Relaxed crystal structures

TiMoCl6 (C2), relaxed in r2SCAN+U+rVV10:
{"group": "C2", "cell": {"a": 6.2, "b": 10.762, "c": 6.164, "beta": 108.7}, "sites": [["Ti", "2a", 0, 0.161, 0], ["Mo", "2a", 0, 0.8323, 0], ["Cl", "4c", 0.2276, -0.0016, 0.2428], ["Cl", "4c", 0.2492, 0.3215, 0.2383], ["Cl", "4c", 0.255, 0.67, 0.235]]}

TlTiCl3 (C2/c), relaxed in r2SCAN+U+rVV10:
{"group": "C2/c", "cell": {"a": 6.912, "b": 12.045, "c": 6.184, "beta": 98.61}, "sites": [["Tl", "4e", 0, 0.3259, 0.25], ["Ti", "4a", 0, 0, 0], ["Cl", "4e", 0, 0.8326, 0.25], ["Cl", "8f", 0.2556, 0.0823, 0.2981]]}

Tl2Ti2BrCl5 (C2), relaxed in r2SCAN+U+rVV10:
{"group": "C2", "cell": {"a": 6.893, "b": 12.306, "c": 6.259, "beta": 100.25}, "sites": [["Tl", "2a", 0, 0.322, 0], ["Tl", "2b", 0, 0.676, 0.5], ["Ti", "4c", -0.0009, 0.0002, 0.2523], ["Br", "2a", 0, 0.8215, 0], ["Cl", "2b", 0, 0.1655, 0.5], ["Cl", "4c", 0.2571, 0.0753, 0.0572], ["Cl", "4c", 0.7419, 0.9208, 0.4447]]}
